Relaxed surfaces of NHf2S2Na (P-3m1)

Miller indices refer to the conventional cell with roughly a = 3.5 Å, c = 9.6 Å. A slab's termination, or an adsorbate's site, needn't be the most stable one. Unless it was free, the lattice is the bulk crystal's, which may come from another functional.

A (0001) slab (8 Hf, 4 N, 4 Na and 8 S atoms), relaxed in r2SCAN:
24
Lattice="3.4471 0 0 0 5.9706 0 0 0 33.963" pbc="T T F"
Na 0 5.968 7.705
S 0 2.006 9.439
S 1.724 4.949 9.443
Hf 1.724 1.003 11.046
Hf 0 3.964 11.051
N 1.724 2.982 12.244
N 0 5.966 12.24
Hf 0 1.986 13.41
Hf 1.724 4.974 13.408
S 1.724 0.993 15.043
S 0 3.979 15.042
Na 0 -0.001 16.982
Na 1.724 2.986 16.981
S 0 1.993 18.92
S 1.724 4.977 18.921
Hf 1.724 1 20.553
Hf 0 3.982 20.555
N 0 0.004 21.719
N 1.724 2.989 21.722
Hf 0 1.983 22.917
Hf 1.724 4.992 22.912
S 1.724 0.979 24.524
S 0 4.007 24.52
Na 1.724 2.988 26.258

A (0001) slab (4 Hf, 2 N, 2 Na and 4 S atoms), relaxed in r2SCAN with the first 5 atoms held:
12
Lattice="3.4471 0 0 -1.7236 2.9853 0 0 0 32.0244" pbc="T T F"
S 1.724 0.995 13.104
Na 0 0 15.043
S 0 1.99 16.981
Hf 1.724 0.995 18.615
N 0 0 19.784
S 0 1.99 7.501
Hf 1.724 0.995 9.028
N 0 0 10.298
Hf 0 1.99 11.477
Hf 0 1.99 20.958
S 1.724 0.995 22.593
Na 0 0 24.533

A (01-12) slab (10 Hf, 5 N, 5 Na and 10 S atoms), relaxed in r2SCAN:
30
Lattice="3.4471 0 0 0 11.2048 0 0 0 25.5435" pbc="T T F"
S 1.724 6.287 7.2
Na 0 3.932 7.393
S 1.724 1.62 7.736
Hf 0 8.072 7.822
N 1.724 9.497 7.933
Hf 0 11.006 8.203
Na 1.724 5.491 10.009
S 0 7.662 10.206
Hf 1.724 9.621 10.243
S 0 3.347 10.303
N 0 11.155 10.369
Hf 1.724 1.465 10.465
Hf 0 0.057 12.621
N 1.724 1.591 12.772
S 1.724 5.032 12.772
Na 0 7.193 12.772
S 1.724 9.355 12.772
Hf 0 3.124 12.922
Hf 1.724 1.717 15.079
N 0 3.232 15.175
S 0 11.039 15.241
Hf 1.724 4.766 15.3
S 0 6.724 15.337
Na 1.724 8.895 15.535
Hf 0 3.38 17.34
N 1.724 4.889 17.61
Hf 0 6.314 17.722
S 1.724 1.562 17.808
Na 0 10.455 18.151
S 1.724 8.1 18.344

A (01-13) slab (20 Hf, 10 N, 10 Na and 20 S atoms), relaxed in r2SCAN with the first 18 atoms held:
60
Lattice="6.8943 0 0 -1.7236 13.0425 0 0 0 25.8511" pbc="T T F"
S 1.724 9.639 11.233
S 5.171 9.639 11.233
Na 0 7.546 11.84
Na 3.447 7.546 11.84
S 1.724 5.454 12.448
S 5.171 5.454 12.448
Hf 0 3.583 12.847
Hf 3.447 3.583 12.847
N 1.724 2.05 12.926
N 5.171 2.05 12.926
Hf 0 0.517 13.005
Hf 3.447 0.517 13.005
S 0 11.689 13.403
S 3.447 11.689 13.403
Na 1.724 9.596 14.011
Na 5.171 9.596 14.011
S 0 7.504 14.618
S 3.447 7.504 14.618
Na 0 3.072 7.464
S 1.748 1.198 7.962
S 5.146 1.198 7.962
S -0.001 7.693 8.596
S 3.449 7.705 8.601
N 0.004 10.992 8.658
N 3.443 10.992 8.659
Hf 1.723 12.537 8.693
Hf 5.171 12.546 8.691
Hf 1.723 9.572 8.825
Hf 5.171 9.579 8.822
Na 1.761 5.626 9.534
Na 5.134 5.625 9.534
S 0 3.445 10.202
S 3.447 3.42 10.231
Hf 1.73 1.564 10.642
Hf 5.164 1.564 10.642
N 0 0.054 10.788
N 3.447 0.053 10.797
Hf -0.003 11.549 10.904
Hf 3.45 11.548 10.903
Hf 1.727 5.594 14.948
Hf 5.168 5.594 14.948
N 0 4.047 15.054
N 3.447 4.046 15.063
Hf 1.717 2.536 15.209
Hf 5.177 2.536 15.209
S 0 0.68 15.621
S 3.447 0.655 15.649
Na -0.037 11.517 16.317
Na 3.484 11.517 16.317
Hf 0 7.571 17.026
Hf 3.447 7.563 17.029
Hf 0 4.605 17.158
Hf 3.447 4.596 17.16
N 1.719 6.151 17.193
N 5.175 6.15 17.192
S 1.725 9.45 17.255
S 5.169 9.438 17.251
S 1.699 2.901 17.889
S 5.195 2.902 17.889
Na 3.447 1.028 18.387

A (01-11) slab (20 Hf, 10 N, 10 Na and 20 S atoms), relaxed in r2SCAN:
60
Lattice="3.4471 0 0 0 19.8807 0 0 0 29.2375" pbc="T T F"
Na 0 5.002 7.273
S 0 17.327 7.289
S 1.724 7.022 7.492
Hf 1.724 18.634 8.501
Hf 0 8.521 8.64
N 0 0.098 9.138
N 1.724 9.845 9.112
Na 0 15.365 9.377
S 0 3.313 9.541
Hf 1.724 1.435 9.758
Hf 0 11.222 9.758
S 1.724 13.087 9.784
Na 1.724 5.372 10.211
S 1.724 17.466 10.646
S 0 7.441 10.818
Hf 0 19.348 11.3
Hf 1.724 9.334 11.36
N 1.724 0.896 11.858
N 0 10.78 11.876
Hf 0 2.308 12.442
Hf 1.724 12.222 12.378
S 1.724 4.165 12.738
S 0 14.059 12.705
Na 1.724 16.176 13.012
Na 0 6.292 13.243
S 0 18.343 13.621
S 1.724 8.406 13.719
Hf 1.724 0.344 14.033
Hf 0 10.29 14.085
N 0 1.793 14.619
N 1.724 11.733 14.619
Hf 1.724 3.242 15.204
Hf 0 13.177 15.153
S 1.724 15.061 15.519
S 0 5.124 15.617
Na 0 17.175 15.995
Na 1.724 7.291 16.225
S 0 9.408 16.533
S 1.724 19.302 16.499
Hf 0 1.278 16.795
Hf 1.724 11.245 16.86
N 1.724 2.69 17.379
N 0 12.687 17.361
Hf 0 4.119 17.938
Hf 1.724 14.133 17.878
S 0 16.026 18.42
S 1.724 6.001 18.592
Na 1.724 18.095 19.026
Hf 1.724 2.151 19.479
S 1.724 10.379 19.453
Hf 0 12.245 19.48
S 0 0.273 19.696
Na 0 8.102 19.86
N 0 3.488 20.099
N 1.724 13.622 20.126
Hf 0 14.946 20.598
Hf 1.724 4.833 20.736
S 1.724 16.445 21.745
S 0 6.14 21.948
Na 0 18.465 21.964
